Relaxed surfaces of Ba3LaRhO6 (R-3c)

Miller indices refer to the conventional cell with roughly a = 10.3 Å, c = 12.0 Å. A slab's termination, or an adsorbate's site, needn't be the most stable one. Unless it was free, the lattice is the bulk crystal's, which may come from another functional.

A (11-20) slab (12 Ba, 4 La, 24 O and 4 Rh atoms), relaxed in r2SCAN:
44
Lattice="7.1803 0 0 -0.5778 9.9313 0 0 0 24.8015" pbc="T T F"
Ba 1.078 0.618 8.093
Ba 2.223 4.348 8.093
O 0.249 6.158 8.196
O 2.474 8.739 8.196
Ba 4.952 7.448 8.528
O 3.077 1.869 8.868
O 0.225 3.097 8.868
O 5.733 0.108 9.174
O 4.749 4.858 9.174
La 5.241 2.483 9.606
Rh 6.817 4.976 9.81
La 1.362 7.448 9.79
Rh 3.087 9.921 9.81
O 1.655 5.13 10.487
O 1.069 9.767 10.487
O 6.388 6.791 10.789
O 3.516 8.106 10.789
Ba 1.651 2.483 11.291
O 4.242 1.183 11.453
O 6.24 3.783 11.453
Ba 4.093 5.586 11.737
Ba 5.81 9.31 11.737
Ba 0.503 5.586 13.064
Ba 2.22 9.31 13.064
O 0.652 1.183 13.348
O 2.649 3.783 13.348
Ba 5.241 2.483 13.51
O 2.798 6.791 14.012
O -0.074 8.106 14.012
O 5.245 5.13 14.315
O 4.659 9.767 14.315
Rh 3.227 4.976 14.991
La 4.952 7.448 15.012
Rh -0.503 9.921 14.991
La 1.651 2.483 15.195
O 2.143 0.108 15.628
O 1.159 4.858 15.628
O 6.667 1.869 15.934
O 3.815 3.097 15.934
Ba 1.362 7.448 16.273
O 3.839 6.158 16.605
O 6.064 8.739 16.605
Ba 4.669 0.618 16.709
Ba 5.813 4.348 16.709

A (12-32) slab (24 Ba, 8 La, 48 O and 8 Rh atoms), relaxed in r2SCAN:
88
Lattice="9.9481 0 0 -0.417 12.5954 0 0 0 27.5882" pbc="T T F"
La 7.285 3.321 7.787
O 9.33 2.537 8.227
O 8.21 5.391 8.178
Ba -0.03 7.232 8.349
O 5.512 2.179 8.41
Ba 1.814 2.069 8.567
O 1.32 4.894 8.6
O 0.345 12.277 9.109
Ba 5.144 12.358 9.062
O 7.466 11.317 9.245
Rh 9.48 4.231 9.451
Rh 9.191 10.409 9.534
O 1.214 9.219 9.727
O 8.229 8.632 9.879
Ba 3.672 8.282 10.017
O 7.629 3.556 10.183
O 4.337 5.697 10.342
Ba 6.951 6.295 10.268
Ba 8.846 0.963 10.401
O 3.459 0.861 10.692
O 9.649 5.879 10.741
La 1.756 11.387 10.672
O 0.742 3.085 10.762
La 2.04 5.136 10.799
O 4.085 10.669 10.935
Ba 5.177 2.997 11.004
O 6.366 0.452 11.385
O 9.434 10.842 11.455
Ba 6.739 10.205 11.585
O 5.428 7.924 11.987
Ba 0.004 8.165 12.025
O 2.545 7.185 12.07
Rh 4.122 12.41 12.212
Rh 4.364 6.154 12.401
O 6.211 5.144 12.685
Ba 8.737 4.078 12.752
O 3.232 4.396 12.778
Ba 1.968 1.952 12.935
O 2.274 11.784 13.034
O 9.245 1.295 13.13
O 4.632 1.519 13.454
Ba 3.507 9.287 13.567
La 6.941 0.819 13.679
O 5.229 11.393 13.723
La 6.73 7.162 13.91
O 8.025 9.183 13.865
Ba -0.201 11.289 14.021
O 9.039 6.461 14.134
O 4.426 6.685 14.458
O 1.032 8.792 14.554
Ba 1.755 6.028 14.653
O 0.491 3.584 14.81
Ba 4.934 3.903 14.836
O 7.46 2.836 14.903
Rh 9.307 1.826 15.187
Rh 9.132 8.166 15.376
O 1.178 0.795 15.518
O 8.243 0.056 15.601
Ba 3.302 12.411 15.563
Ba 6.515 10.37 16.003
O 3.82 9.734 16.134
O 7.305 7.528 16.203
Ba 8.494 4.983 16.584
O 9.169 9.907 16.653
O 4.022 2.101 16.847
La 1.683 2.845 16.789
O 2.981 4.895 16.826
O 0.264 7.119 16.896
La 1.55 9.189 16.917
O 9.334 2.284 17.246
Ba 4.825 7.018 17.188
Ba 6.72 1.686 17.321
O 6.042 4.424 17.405
Ba -0.366 12.294 17.571
O 5.025 11.944 17.709
O 2.092 11.357 17.862
Rh 4.191 3.75 18.137
Rh 4.063 10.166 18.054
O 5.788 9.259 18.343
Ba 8.11 8.218 18.526
O 2.961 8.299 18.479
O 2.403 3.087 18.988
Ba 1.909 5.911 19.021
Ba 3.753 0.748 19.24
O 8.159 5.802 19.178
O 5.461 2.589 19.41
O 4.341 5.443 19.361
La 6.386 4.659 19.802

A (10-11) slab (12 Ba, 4 La, 24 O and 4 Rh atoms), relaxed in r2SCAN with the first 15 atoms held:
44
Lattice="7.1803 0 0 -0.2889 7.1745 0 0 0 29.4144" pbc="T T F"
Ba -0.049 4.665 12.638
O 3.165 0.851 12.874
O 4.724 3.469 13.157
Rh 2.723 2.835 13.492
O 0.723 2.202 13.828
O 2.282 4.819 14.111
Ba 5.496 1.006 14.346
O 6.467 5.737 15.068
Ba 1.906 0.028 15.284
La 4.374 4.554 15.284
O 3.276 2.415 15.5
Ba 0.784 3.576 16.222
O 4.025 6.634 16.458
O 6.866 1.122 16.741
Rh 6.025 6.272 17.076
La 4.847 4.938 8.024
O -0.161 5.843 7.971
Ba 2.038 0.333 8.226
O 3.485 3.208 8.43
Ba 1.096 3.832 9.191
O 4.245 6.783 9.223
O 0.131 1.382 9.548
Rh 6.37 6.552 9.869
O 5.772 4.552 10.144
O 1.151 6.216 10.482
Ba 4.682 2.096 10.617
O 2.138 3.243 11.485
Ba 3.567 5.611 11.699
La 1.085 1.104 11.783
O 5.856 7.11 11.83
O 5.491 4.248 17.37
O 0.829 5.868 17.636
Ba 4.417 1.815 17.874
O 1.935 2.904 18.49
La 0.844 0.744 18.907
Ba 3.257 5.393 18.986
O 5.583 6.834 19.116
O 2.995 0.711 19.903
Ba 6.725 4.394 19.856
O 4.29 3.23 20.293
Rh 2.305 2.726 20.435
O 0.236 2.069 20.71
O 1.815 4.496 20.976
Ba 5.087 1.111 21.303

A (02-21) slab (36 Ba, 12 La, 72 O and 12 Rh atoms), relaxed in r2SCAN:
132
Lattice="9.9481 0 0 -0.834 17.6859 0 0 0 28.4911" pbc="T T F"
Ba 4.143 13.063 7.781
Ba 9.741 3.257 8.099
O 6.028 10.877 8.202
Rh 4.715 9.651 8.295
O 2.845 9.958 8.365
O 5.904 14.545 8.389
O 1.294 5.42 8.47
O 8.016 1.314 8.736
La 2.276 7.386 8.824
La 7.053 16.616 8.893
O 2.786 14.725 8.986
O 1.577 1.859 9.133
O 8.274 5.697 9.115
Ba 5.691 1.918 9.203
Ba 0.422 10.737 9.174
O 4.615 8.142 9.443
O 0.221 8.146 9.467
O 4.759 17.052 9.566
Ba 1.77 17.258 9.843
Ba 7.537 8.094 9.919
O 9.04 16.603 9.88
Ba 7.169 12.864 9.99
Rh 4.617 15.037 10.041
Rh 0.085 6.061 10.094
Ba 2.666 3.831 10.18
O -0.163 13.034 10.306
O 5.256 4.368 10.484
O 4.44 12.906 10.51
O -0.016 4.093 10.751
La 2.107 13.592 10.921
La 7.545 4.579 11.03
O 1.992 6.539 11.002
O 8.6 10.413 11.038
O 6.425 15.327 11.026
Ba 9.558 1.332 11.097
O 4.111 1.666 11.252
Ba 4.071 10.281 11.267
O 1.622 11.137 11.443
O 6.975 2.316 11.601
O 8.817 6.603 11.745
O 3.406 15.415 11.732
Ba 4.399 6.489 12.127
Rh -0.224 11.944 12.074
Ba 8.881 15.384 12.074
Rh 5.191 3.19 12.246
Ba 0.644 8.621 12.24
Ba 5.143 17.51 12.213
O 6.042 8.598 12.449
O 0.708 17.455 12.5
O 7.864 12.799 12.652
O 3.332 4.062 12.895
La 7.36 10.501 13.112
O 0.888 13.446 13.053
Ba 5.333 13.844 13.146
La 2.797 1.685 13.215
O 6.342 4.699 13.186
Ba 0.825 4.953 13.279
O 3.111 8.827 13.294
O 7.685 17.663 13.255
O 0.498 2.297 13.64
O 5.064 11.124 13.625
O -0.309 10.773 13.867
O 5.107 1.989 13.965
Rh 0.417 0.254 14.246
Ba 7.608 6.795 14.175
Rh 4.974 9.097 14.246
Ba 2.155 15.695 14.15
Ba 7.793 2.5 14.341
Ba 2.34 11.4 14.316
O 4.841 16.205 14.526
O 0.309 7.421 14.624
O 4.884 7.07 14.866
O -0.498 15.898 14.851
O 2.263 0.531 15.236
O 6.837 9.367 15.197
Ba 9.123 13.242 15.212
Ba 4.615 4.351 15.345
O 3.606 13.496 15.305
La 7.151 16.51 15.276
O 9.06 4.749 15.438
La 2.588 7.694 15.379
O 6.616 14.132 15.596
O 2.084 5.395 15.839
O 9.24 0.739 15.991
O 3.906 9.596 16.042
Rh 4.757 15.004 16.245
Ba 4.805 0.684 16.278
Ba 9.304 9.573 16.251
Ba 1.068 2.811 16.417
Rh 0.224 6.25 16.417
Ba 5.549 11.705 16.364
O 1.131 11.591 16.746
O 6.542 2.779 16.759
O 2.973 15.879 16.89
O 8.326 7.057 17.048
Ba 5.877 7.913 17.224
O 5.837 16.529 17.239
Ba 0.39 16.863 17.394
O 3.523 2.867 17.465
O 1.348 7.782 17.453
O 7.956 11.655 17.489
La 2.403 13.616 17.461
La 7.841 4.602 17.57
O 0.016 14.102 17.74
O 5.508 5.288 17.981
O 4.692 13.826 18.007
O 0.163 5.161 18.185
Ba 7.282 14.363 18.311
Rh -0.085 12.133 18.398
Rh 5.331 3.158 18.45
Ba 2.779 5.331 18.501
Ba 8.178 0.937 18.648
O 0.908 1.591 18.611
Ba 2.411 10.101 18.572
O 5.189 1.143 18.925
O -0.221 10.048 19.024
O 5.333 10.052 19.048
Ba 9.526 7.457 19.317
Ba 4.257 16.277 19.288
O 1.674 12.497 19.376
O 8.371 16.335 19.358
O 7.162 3.47 19.505
La 2.895 1.578 19.598
La 7.672 10.808 19.667
O 1.932 16.88 19.755
O 8.654 12.774 20.021
O 4.044 3.649 20.102
O 7.103 8.236 20.126
Rh 5.233 8.544 20.196
O 3.92 7.317 20.289
Ba 0.207 14.937 20.392
Ba 5.805 5.131 20.711

A (11-23) slab (24 Ba, 8 La, 48 O and 8 Rh atoms), relaxed in r2SCAN with the first 31 atoms held:
88
Lattice="7.1803 0 0 0.2889 16.3094 0 0 0 28.0742" pbc="T T F"
La 4.663 1.153 11.878
O 2.46 13.739 12.079
O 1.012 11.177 12.27
O 6.161 5.331 12.518
O 6.05 15.446 12.624
O 7.155 8.101 12.709
Rh 3.012 11.774 12.667
O 6.755 1.907 12.816
O 5.012 12.371 13.063
O 3.565 9.808 13.255
La 1.073 6.085 13.455
O 3.165 4.927 13.781
Ba 4.663 7.376 13.868
Ba 0.24 13.397 13.868
Rh 6.314 0.397 14.243
Ba 1.906 2.416 14.207
O 1.422 15.99 14.22
O 4.314 1.113 14.266
Ba 3.83 14.688 14.28
Ba 5.496 3.706 14.619
Ba 1.073 9.727 14.619
O 2.57 12.176 14.706
La 4.663 11.018 15.032
O 2.171 7.295 15.232
O 0.723 4.733 15.423
O 6.161 15.196 15.671
Rh 2.723 5.329 15.82
O 5.761 9.002 15.778
O 6.866 1.657 15.863
O 6.755 11.772 15.969
O 4.724 5.926 16.217
O 4.969 14.146 7.955
Ba 2.587 15.373 8.008
Ba 3.996 11.6 8.091
O 1.818 12.959 8.104
Rh 6.892 13.57 8.114
O 3.171 8.32 8.447
Ba 5.876 0.528 8.482
Ba 1.473 6.239 8.546
La 5.205 7.628 8.702
O 2.389 3.901 9.031
O 1.008 1.377 9.088
O 6.167 5.665 9.42
O 6.246 11.903 9.402
Rh 2.88 2.068 9.577
O 0.303 14.831 9.57
O 7.117 8.379 9.739
O 3.558 -0.001 10.034
O 4.953 2.528 9.958
La 1.24 12.553 10.332
Ba 0.177 3.535 10.59
O 3.375 11.418 10.556
Ba 4.891 13.87 10.8
O 4.696 7.569 10.974
Ba 2.244 8.901 10.983
Ba 3.918 4.843 11.078
O 1.484 6.163 11.058
Rh 6.662 6.861 11.099
O 2.538 2.259 11.534
Ba 5.789 10.156 11.476
Ba 1.363 16.204 11.552
O 3.306 3.423 16.376
La 1.03 15.998 16.631
O 3.13 14.771 16.915
Ba 4.263 1.013 17.036
Ba 7.109 6.93 17.023
Rh 6.268 10.25 17.374
O 4.29 11.007 17.4
O 1.025 9.512 17.469
Ba 1.826 12.239 17.499
Ba 3.505 8.196 17.587
Ba 0.798 3.38 17.835
O 2.367 5.712 17.786
Ba 5.563 13.589 17.844
La 4.477 4.488 18.328
O 1.77 0.797 18.469
O 0.758 14.636 18.57
O 5.628 2.367 18.699
O 6.384 5.269 18.715
O 5.789 8.785 18.717
Rh 2.809 15.132 18.848
O 6.828 11.412 19.038
O 4.688 15.718 19.165
O 3.337 13.31 19.389
La 0.564 9.423 19.782
Ba 6.494 0.405 19.937
O 2.685 9.303 19.965
Ba 4.36 11.058 20.004

A (22-43) slab (30 Ba, 10 La, 60 O and 10 Rh atoms), relaxed in r2SCAN with the first 40 atoms held:
110
Lattice="9.9481 0 0 4.557 17.1091 0 0 0 26.1054" pbc="T T F"
Ba 5.158 1.625 11.104
O 9.611 4.47 11.062
La 1.966 3.754 11.154
Rh 9.114 15.41 11.697
La 11.705 9.958 12.239
O 4.06 9.241 12.332
Ba 8.513 12.086 12.29
O 7.272 14.639 12.422
O 5.473 6.301 12.634
O 12.963 11.986 12.595
O 2.506 5.557 12.666
O 9.402 9.422 12.724
Ba 1.966 0.283 12.756
Ba 8.721 2.411 12.807
Rh 4.348 4.505 12.782
Ba 9.924 6.598 12.756
Ba 6.731 8.727 12.807
O 13.8 16.696 12.839
O 3.224 2.708 12.929
O 6.191 3.453 12.897
O 10.239 14.132 12.968
O 5.982 11.479 13.141
O 9.194 16.877 13.231
Ba 4.741 14.032 13.273
La 11.497 16.161 13.324
Rh 4.14 10.708 13.866
La 6.731 5.256 14.409
O 9.034 4.539 14.501
Ba 3.539 7.384 14.459
O 12.246 9.937 14.591
O 7.48 0.855 14.835
O 0.499 1.599 14.803
O 7.989 7.285 14.765
Ba 4.95 1.896 14.926
O 4.428 4.72 14.894
Ba 11.497 12.69 14.926
Ba 1.757 4.025 14.976
O 8.826 11.994 15.009
Ba 8.304 14.818 14.976
Rh 13.88 16.912 14.951
La 7.367 2.389 7.805
Ba 3.788 4.933 7.991
O 9.409 1.501 8.136
O 2.457 6.871 8.234
O 5.408 1.381 8.26
Ba 1.911 1.017 8.439
O 8.432 4.273 8.419
Ba 12.143 9.438 8.441
O 9.211 9.045 8.495
O 12.469 14.875 8.548
O 5.346 15.718 8.534
Ba 8.561 11.642 8.647
Ba 10.119 15.955 8.59
O 6.152 12.863 8.736
Rh 4.24 13.895 8.68
O 1.53 3.665 8.835
O 5.797 6.319 8.763
O 3.274 12.207 8.752
Ba 10.042 6.309 8.869
La 6.764 8.315 8.857
O 4.709 9.141 9.232
Rh 9.571 2.995 9.568
La 6.744 14.679 10.035
O 9.059 13.932 10.116
Ba 13.444 16.807 10.087
O 7.705 2.269 10.182
O 10.423 10.975 10.428
O 8.052 16.705 10.378
O 7.502 10.238 10.451
Ba 5 11.268 10.543
Ba 6.948 4.975 10.595
Rh 9.296 9.201 10.584
Ba 11.685 13.332 10.594
O 4.387 14.156 10.643
O 4.251 4.291 10.674
Ba 3.772 7.135 10.671
O 8.101 7.479 10.725
O 11.149 8.158 10.746
O 0.764 1.676 10.804
O 10.933 16.198 11
O 12.793 15.125 15.148
O 5.786 15.927 15.146
O 5.183 9.396 15.236
O 10.953 6.692 15.44
Ba 9.744 9.327 15.482
La 6.518 11.432 15.545
O 4.183 12.162 15.52
Rh 9.084 5.97 16.013
O 3.996 0.018 16.673
La 1.668 0.633 16.656
O 7.155 5.288 16.738
Ba 8.414 2.784 16.846
O 7.058 13.319 16.794
O 10.089 13.968 16.786
O 3.124 2.529 16.909
Rh 9.034 12.223 16.935
Ba 4.747 14.354 16.925
Ba 3.112 10.131 16.952
Ba 6.84 8.065 17.149
O 7.893 10.368 17.063
O 10.791 11.224 17.059
Ba 11.185 16.133 17.112
O 13.933 17.061 17.086
O 10.228 4.609 17.169
O 3.456 7.148 17.389
Ba 4.777 4.741 17.515
O 9.246 7.479 17.451
Rh 4.664 1.592 17.802
La 11.236 6.533 17.804
O 6.154 2.525 18.387

A (01-12) slab (18 Ba, 6 La, 36 O and 6 Rh atoms), relaxed in r2SCAN:
66
Lattice="7.1803 0 0 0 10.3567 0 0 0 30.6969" pbc="T T F"
La 5.368 0.066 7.952
Ba 4.374 6.247 8.019
O 7.072 1.173 8.56
O 3.671 4.033 8.675
O 5.908 8.684 9.063
O 2.554 6.811 9.32
Ba 2.177 2.1 9.676
O 4.611 0.719 9.938
Ba 5.884 3.318 9.873
O 1.072 4.411 10.308
Rh 6.638 0.022 10.385
Rh 3.03 5.107 10.417
O 5.041 5.871 10.486
O 1.385 9.722 10.65
Ba 0.344 7.042 10.665
Ba 3.767 8.499 10.973
O 7.125 1.644 11.541
O 3.608 3.426 11.603
O 6.128 9.382 12.11
O 2.585 6.18 12.197
La 4.709 5.217 12.824
Ba 4.629 1.365 12.895
Ba 1.109 3.854 12.911
La 1.057 10.338 12.909
O 6.774 6.195 13.536
O 3.165 9.369 13.522
O 2.15 1.69 14.213
O 5.776 3.492 14.17
Ba 1.893 7.068 14.665
Ba 5.491 8.416 14.667
O 4.314 5.858 15.107
O 0.721 9.648 15.187
Rh 2.723 0 15.348
Rh 6.314 5.178 15.348
O 4.726 0.708 15.51
O 1.133 4.499 15.59
Ba 7.136 1.941 16.03
Ba 3.554 3.289 16.032
O 6.851 6.865 16.527
O 3.297 8.666 16.484
O 2.281 0.988 17.175
O 5.853 4.161 17.161
La 4.39 0.019 17.788
Ba 4.338 6.503 17.786
Ba 0.818 8.992 17.802
La 0.738 5.14 17.873
O 2.862 4.176 18.5
O 6.499 0.975 18.587
O 1.839 6.93 19.094
O 5.502 8.713 19.156
Ba 1.68 1.858 19.724
O 4.062 0.635 20.047
Ba 5.103 3.314 20.032
O 0.406 4.486 20.211
Rh 2.417 5.25 20.28
Rh 5.989 10.335 20.312
O 4.375 5.945 20.389
Ba 6.743 7.038 20.824
O 0.836 9.638 20.759
Ba 3.27 8.257 21.021
O 2.893 3.545 21.377
O 6.719 1.673 21.634
O 1.776 6.324 22.022
O 5.555 9.183 22.137
Ba 1.073 4.11 22.678
La 0.079 10.29 22.745

A (21-34) slab (30 Ba, 10 La, 60 O and 10 Rh atoms), relaxed in r2SCAN with the first 48 atoms held:
110
Lattice="7.1803 0 0 0.5778 22.9712 0 0 0 28.2831" pbc="T T F"
La 1.073 3.972 11.903
Rh 3.012 9.714 11.903
La 4.952 15.457 11.903
Rh 6.891 21.2 11.903
O 4.891 21.906 12.024
Ba 1.906 0.234 12.143
O 3.165 2.78 12.067
O 3.565 7.687 12.216
O 5.012 10.251 12.378
O 6.05 13.358 12.365
Ba 4.663 5.194 12.489
Ba 5.496 1.456 12.729
O 7.044 16.076 12.935
O 6.45 19.508 13.11
Ba 7.42 11.157 13.315
Ba 1.073 7.419 13.556
O 0.723 2.362 13.667
O 7.444 22.226 13.68
O 2.171 4.926 13.829
Ba 3.83 12.379 13.901
O 2.57 9.833 13.977
O 1.422 13.678 14.02
Rh 2.723 2.898 14.142
La 4.663 8.641 14.142
Rh 6.602 14.384 14.142
La 1.362 20.127 14.142
O 4.602 15.09 14.263
O 3.454 18.935 14.306
Ba 2.195 16.388 14.382
O 3.276 0.871 14.454
O 4.724 3.435 14.616
O 5.761 6.542 14.604
Ba 4.952 21.349 14.727
Ba 5.785 17.61 14.968
O 6.755 9.259 15.174
O 6.161 12.692 15.348
Ba 7.131 4.341 15.554
Ba 0.784 0.603 15.794
O 7.155 15.41 15.918
O 1.012 18.517 15.906
Ba 3.541 5.563 16.14
O 2.46 21.081 16.067
O 2.282 3.017 16.216
O 1.133 6.861 16.259
La 4.374 1.825 16.38
Rh 6.314 7.568 16.38
La 1.073 13.31 16.38
Rh 3.012 19.053 16.38
O 5.222 1.167 8.402
Ba 0.311 1.723 8.967
O 6.619 10.041 8.968
Ba 1.558 20.836 9.226
Ba 3.805 3.085 9.391
La 1.361 10.867 9.465
O 2.588 18.533 9.471
O 2.419 0.099 9.556
O 1.397 4.199 9.599
La 5.197 22.339 9.568
O 7.455 12.763 9.696
Rh 6.583 4.993 9.85
O 4.709 5.619 9.825
Rh 3.39 16.751 9.826
Ba 2.396 7.137 9.927
O 3.44 9.515 9.913
O 3.796 14.727 10.049
Ba 5.081 12.075 10.056
O 6.389 20.273 10.106
O 5.199 17.231 10.309
Ba 5.812 8.41 10.49
O 7.266 22.893 10.729
O 6.136 3.235 10.777
Ba 7.544 18.025 11.055
O 0.22 6.186 11.28
Ba 1.395 14.119 11.329
O 1.081 9.207 11.411
O 2.495 11.671 11.602
Ba 4.114 19.308 11.63
O 2.732 16.747 11.665
O 1.694 20.51 11.76
O 4.33 8.257 16.523
O 3.293 12.021 16.618
Ba 1.911 9.459 16.653
O 3.53 17.097 16.681
O 4.943 19.561 16.872
Ba 4.63 14.649 16.954
O 5.804 22.581 17.003
Ba 5.661 10.743 17.228
O 6.491 2.561 17.506
O 5.939 5.874 17.554
Ba 7.393 20.358 17.793
O 0.826 11.537 17.975
O 6.816 8.495 18.177
O 2.229 14.041 18.234
Ba 0.943 16.692 18.227
Rh 6.044 0.804 18.434
O 2.584 19.253 18.37
Ba 3.629 21.631 18.356
O 0.738 0.178 18.458
Rh 2.634 12.017 18.457
O 5.75 16.005 18.587
O 4.049 1.597 18.685
O 3.028 5.698 18.727
La 0.828 6.429 18.715
O 3.436 10.235 18.812
La 4.664 17.901 18.818
Ba 1.642 2.711 18.892
Ba 4.467 7.931 19.057
Ba 5.136 4.073 19.316
O 6.586 18.727 19.315
O 0.225 4.63 19.881

A (10-14) slab (24 Ba, 8 La, 48 O and 8 Rh atoms), relaxed in r2SCAN:
88
Lattice="10.3567 0 0 0 12.6023 0 0 0 27.6491" pbc="T T F"
O 7.283 1.948 8.315
O 3.074 8.249 8.315
Ba 6.964 4.372 8.389
Ba 3.392 10.673 8.389
O 4.755 3.343 8.824
O 5.601 9.644 8.824
O 9.305 5.818 8.86
O 1.052 12.119 8.86
La 5.387 1.32 9.361
La 4.97 7.621 9.361
Ba 9.296 1.337 9.497
Ba 1.061 7.639 9.497
Rh 10.218 4.504 9.848
Rh 0.138 10.805 9.848
O 0.94 2.78 10.596
Ba 3.34 4.328 10.589
O 5.902 5.631 10.624
O 9.417 9.081 10.596
Ba 7.016 10.629 10.589
O 4.455 11.933 10.624
O 8.625 3.741 10.679
O 1.732 10.042 10.679
O 6.853 0.92 11.215
O 0.845 5.468 11.228
O 3.504 7.221 11.215
O 9.512 11.769 11.228
Ba 2.06 0.472 11.298
Ba 8.297 6.773 11.298
O 4.249 2.015 11.564
O 6.108 8.316 11.564
Rh 5.174 0.339 12.316
Ba 6.497 3.451 12.315
Rh 5.183 6.641 12.316
Ba 3.859 9.752 12.315
La 10.319 3.498 12.581
La 0.038 9.8 12.581
O 4.169 4.88 13.105
O 6.188 11.181 13.105
Ba 8.404 0.336 13.439
Ba 1.953 6.637 13.439
O 6.924 6.093 13.475
O 3.433 12.394 13.475
O 0.678 1.483 13.582
O 9.679 7.784 13.582
O 5.856 1.386 14.068
O 4.5 7.687 14.068
Ba 3.225 2.533 14.21
O 8.611 3.077 14.174
Ba 7.131 8.834 14.21
O 1.746 9.378 14.174
O 1.01 4.29 14.544
O 9.347 10.591 14.544
La 5.216 5.671 15.068
La 5.141 11.972 15.068
Rh 10.352 2.529 15.333
Ba 9.038 5.718 15.334
Rh 0.004 8.83 15.333
Ba 1.319 12.019 15.334
O 9.427 0.853 16.085
O 0.93 7.155 16.085
O 1.674 1.948 16.434
Ba 7.238 2.397 16.351
O 4.334 3.702 16.421
O 8.682 8.249 16.434
Ba 3.119 8.698 16.351
O 6.023 10.003 16.421
O 9.633 3.538 17.025
O 6.91 5.429 16.97
O 0.724 9.839 17.025
O 3.447 11.73 16.97
O 6.118 0.088 17.053
Ba 1.838 4.842 17.06
O 4.239 6.389 17.053
Ba 8.519 11.143 17.06
Rh 5.317 4.666 17.801
Rh 5.04 10.967 17.801
Ba 4.117 1.531 18.152
Ba 6.239 7.832 18.152
La 0.209 1.548 18.288
La 10.148 7.849 18.288
O 6.23 3.352 18.789
O 0.423 5.826 18.825
O 4.127 9.653 18.789
O 9.934 12.127 18.825
O 2.104 0.92 19.334
Ba 8.571 4.798 19.26
O 8.252 7.221 19.334
Ba 1.786 11.099 19.26

A (22-43) slab (30 Ba, 10 La, 60 O and 10 Rh atoms), relaxed in r2SCAN with the first 43 atoms held:
110
Lattice="9.9481 0 0 4.557 17.1091 0 0 0 26.8209" pbc="T T F"
La 6.731 14.66 11.722
O 9.034 13.943 11.815
Ba 13.487 16.788 11.773
O 7.689 2.232 11.905
O 7.48 10.259 12.149
O 10.447 11.003 12.117
O 7.989 16.688 12.078
Ba 6.94 4.985 12.239
Ba 4.95 11.3 12.239
O 4.428 14.124 12.207
O 4.269 4.289 12.322
Ba 3.747 7.113 12.29
Rh 9.323 9.207 12.265
Ba 11.705 13.429 12.29
O 8.198 7.41 12.412
O 11.165 8.155 12.381
O 0.708 1.725 12.451
O 10.956 16.181 12.624
O 9.611 4.47 12.714
Ba 5.158 1.625 12.756
La 1.966 3.754 12.807
Rh 9.114 15.41 13.349
La 11.705 9.958 13.892
Ba 8.513 12.086 13.943
O 4.06 9.241 13.984
O 7.272 14.639 14.074
O 12.963 11.986 14.248
O 2.506 5.557 14.318
O 5.473 6.301 14.286
Ba 1.966 0.283 14.409
Rh 4.348 4.505 14.434
Ba 9.924 6.598 14.409
O 9.402 9.422 14.377
Ba 8.721 2.411 14.459
Ba 6.731 8.727 14.459
O 13.8 16.696 14.492
O 3.224 2.708 14.582
O 6.191 3.453 14.55
O 10.239 14.132 14.62
O 5.982 11.479 14.794
Ba 4.741 14.032 14.926
O 9.194 16.877 14.884
La 11.497 16.161 14.976
O 4.253 13.778 7.918
Ba 6.92 14.338 8.018
Ba 13.647 16.562 8.126
La 11.665 13.324 8.332
O 6.955 0.353 8.405
O 5.931 8.909 8.356
Ba 4.761 11.184 8.496
O 10.992 11.349 8.462
O 9.384 14.078 8.607
Rh 4.555 7.829 9.233
La 7.141 2.318 9.495
O 9.421 1.458 9.746
Ba 3.873 4.464 9.736
O 2.787 6.862 9.738
O 5.702 15.744 9.794
O 8.369 4.295 10.042
O 6.241 12.845 9.96
Rh 4.373 13.958 10.018
O 12.521 14.97 9.965
O 4.833 2.008 10.094
Ba 11.742 9.524 10.051
Ba 8.864 11.786 10.145
Ba 10.005 16.147 10.094
O 9.263 8.94 10.176
O 13.149 12.309 10.174
Ba 2.093 1.152 10.258
O 5.497 6.501 10.353
O 1.488 3.734 10.468
Ba 10.144 6.164 10.492
La 7.051 8.485 10.519
O 4.566 9.308 10.549
Rh 9.517 2.993 11.193
Rh 4.138 10.707 15.489
O 9.056 4.411 16.092
La 6.597 5.223 16.195
Ba 3.453 7.495 16.236
O 12.185 9.956 16.204
O 8.182 7.167 16.327
O 0.524 1.447 16.545
O 4.372 4.761 16.496
Ba 4.833 1.928 16.625
O 5.233 9.31 16.582
O 8.891 11.88 16.637
Ba 11.629 12.639 16.577
Ba 8.288 14.79 16.593
O 7.433 0.795 16.673
Ba 1.869 4.129 16.667
O 5.761 15.838 16.733
Rh 13.883 16.833 16.662
O 12.737 15.055 16.782
O 10.848 6.787 16.979
O 4.301 12.243 16.995
Ba 9.771 9.204 17.16
La 6.412 11.137 17.323
Rh 9.078 5.827 17.459
O 8.743 16.913 18.041
Ba 8.768 2.366 18.227
O 2.683 2.449 18.288
O 7.73 4.722 18.319
La 1.986 0.476 18.394
O 10.127 13.908 18.407
Rh 8.816 12.351 18.529
O 7.069 13.239 18.496
Ba 4.716 14.294 18.531
Ba 11.087 16.105 18.734
O 8.106 10.497 18.772
O 13.982 16.918 18.755
